Relaxed structures: P63/mmc Cd(0001) on Fm-3m Cu(111)

9 cells of Cd(0001) on 13 of Cu(111), with [2-1-10] along [3-41]; the film is strained by +1.8% and +1.8% in the plane and −4.0% along its normal. The learned potential PET-MAD placed the film on the substrate, for up to three pairs of terminations. DFT then relaxed up to 6 Å on each side of the interface, with the rest of the substrate held and the rest of the film rigid, and the same atoms of each slab alone.

The interface (Cd45Cu78), relaxed in r2SCAN+rVV10:
123
Lattice="-2.5239 8.7432 0 -6.3098 -6.5574 0 0 0 36" pbc="T T F"
Cu -6.309 -3.648 6.532
Cu -3.785 -3.648 6.532
Cu -7.571 -1.462 6.532
Cu -5.047 -1.462 6.532
Cu -2.523 -1.462 6.532
Cu -6.309 0.724 6.532
Cu -3.785 0.724 6.532
Cu -1.261 0.724 6.532
Cu -7.571 2.909 6.532
Cu -5.047 2.909 6.532
Cu -2.523 2.909 6.532
Cu -3.785 5.095 6.532
Cu -2.523 7.281 6.532
Cu -6.31 -5.106 8.559
Cu -5.048 -2.92 8.559
Cu -6.31 -0.734 8.559
Cu -3.786 -0.734 8.559
Cu -1.262 -0.734 8.559
Cu -7.572 1.452 8.559
Cu -5.048 1.452 8.559
Cu -2.524 1.452 8.559
Cu -6.31 3.638 8.559
Cu -3.786 3.638 8.559
Cu -1.262 3.638 8.559
Cu -5.048 5.823 8.559
Cu -2.524 5.823 8.559
Cu -5.043 -4.369 10.592
Cu -6.305 -2.184 10.592
Cu -3.781 -2.184 10.592
Cu -7.567 0.002 10.592
Cu -5.043 0.002 10.592
Cu -2.519 0.002 10.592
Cu -8.829 2.188 10.592
Cu -6.305 2.188 10.592
Cu -3.781 2.188 10.592
Cu -1.257 2.188 10.592
Cu -5.043 4.374 10.592
Cu -2.519 4.374 10.592
Cu -3.781 6.559 10.592
Cu -6.306 -3.631 12.621
Cu -3.773 -3.634 12.641
Cu -7.571 -1.44 12.646
Cu -5.035 -1.432 12.633
Cu -3.788 0.742 12.646
Cu -1.266 0.728 12.642
Cu -7.566 2.909 12.634
Cu -5.047 2.917 12.647
Cu -2.534 2.923 12.636
Cu -2.515 -1.446 12.666
Cu -6.305 0.74 12.65
Cu -3.785 5.107 12.671
Cu -2.521 7.287 12.672
Cu -6.292 -5.092 14.636
Cu -5.052 -2.858 14.637
Cu -1.295 3.647 14.647
Cu -6.323 -0.699 14.69
Cu -3.792 -0.674 14.717
Cu -1.244 -0.709 14.742
Cu -7.553 1.463 14.718
Cu -5.056 1.474 14.727
Cu -2.538 1.467 14.685
Cu -3.819 3.642 14.725
Cu -6.303 3.664 14.674
Cu -2.546 5.828 14.749
Cu -5.059 5.876 14.737
Cu -5.024 -4.26 16.616
Cu -6.391 -2.192 16.637
Cu -1.203 2.152 16.631
Cu -3.86 -2.082 16.746
Cu -7.606 -0.006 16.779
Cu -5.126 0.027 16.802
Cu -2.477 0.016 16.779
Cu -3.749 2.151 16.799
Cu -8.726 2.25 16.752
Cu -6.262 2.29 16.784
Cu -2.553 4.304 16.76
Cu -5.06 4.468 16.766
Cu -3.782 6.6 16.855
Cd -5.135 -4.87 19.094
Cd -2.902 -2.676 19.101
Cd -5.769 -1.864 19.095
Cd -0.942 -0.41 19.101
Cd -3.784 0.357 19.099
Cd -6.734 1.025 19.092
Cd -1.74 2.623 19.088
Cd -4.68 3.223 19.087
Cd -2.485 5.489 19.102
Cd -6.323 -3.552 21.597
Cd -4.201 -1.37 21.618
Cd -7.147 -0.644 21.617
Cd -2.115 0.832 21.614
Cd -5.06 1.546 21.623
Cd -8.012 2.264 21.617
Cd -2.963 3.745 21.619
Cd -5.912 4.451 21.613
Cd -3.794 6.646 21.629
Cd -5.062 -4.786 24.16
Cd -2.959 -2.6 24.16
Cd -5.904 -1.871 24.16
Cd -0.856 -0.414 24.16
Cd -3.801 0.315 24.16
Cd -6.745 1.043 24.16
Cd -1.697 2.5 24.16
Cd -4.642 3.229 24.16
Cd -2.539 5.415 24.16
Cd -6.329 -3.57 26.778
Cd -4.226 -1.384 26.778
Cd -7.17 -0.656 26.778
Cd -2.122 0.802 26.778
Cd -5.067 1.53 26.778
Cd -8.011 2.259 26.778
Cd -2.964 3.716 26.778
Cd -5.908 4.445 26.778
Cd -3.805 6.63 26.778
Cd -5.064 -4.783 29.505
Cd -2.961 -2.597 29.505
Cd -5.906 -1.869 29.505
Cd -0.858 -0.411 29.505
Cd -3.802 0.317 29.505
Cd -6.747 1.046 29.505
Cd -1.699 2.503 29.505
Cd -4.644 3.232 29.505
Cd -2.54 5.417 29.505

The strained slab of P63/mmc Cd(0001) alone (Cd45), relaxed in r2SCAN+rVV10:
45
Lattice="-2.5239 8.7432 0 -6.3098 -6.5574 0 0 0 24" pbc="T T F"
Cd -5.057 -4.781 6.624
Cd -2.954 -2.595 6.624
Cd -5.898 -1.867 6.624
Cd -0.85 -0.41 6.624
Cd -3.795 0.319 6.624
Cd -6.74 1.047 6.624
Cd -1.692 2.505 6.624
Cd -4.636 3.233 6.624
Cd -2.533 5.419 6.624
Cd -6.32 -3.57 9.334
Cd -4.217 -1.384 9.334
Cd -7.162 -0.655 9.334
Cd -2.114 0.802 9.334
Cd -5.058 1.53 9.334
Cd -8.003 2.259 9.334
Cd -2.955 3.716 9.334
Cd -5.9 4.445 9.334
Cd -3.796 6.631 9.334
Cd -5.056 -4.786 11.996
Cd -2.953 -2.6 11.996
Cd -5.897 -1.872 11.996
Cd -0.849 -0.415 11.996
Cd -3.794 0.314 11.996
Cd -6.738 1.043 11.996
Cd -1.691 2.5 11.996
Cd -4.635 3.228 11.996
Cd -2.532 5.414 11.996
Cd -6.322 -3.571 14.614
Cd -4.219 -1.385 14.614
Cd -7.163 -0.656 14.614
Cd -2.115 0.801 14.614
Cd -5.06 1.53 14.614
Cd -8.005 2.258 14.614
Cd -2.957 3.715 14.614
Cd -5.901 4.444 14.614
Cd -3.798 6.63 14.614
Cd -5.058 -4.784 17.342
Cd -2.954 -2.598 17.342
Cd -5.899 -1.869 17.342
Cd -0.851 -0.412 17.342
Cd -3.796 0.317 17.342
Cd -6.74 1.045 17.342
Cd -1.692 2.502 17.342
Cd -4.637 3.231 17.342
Cd -2.534 5.417 17.342
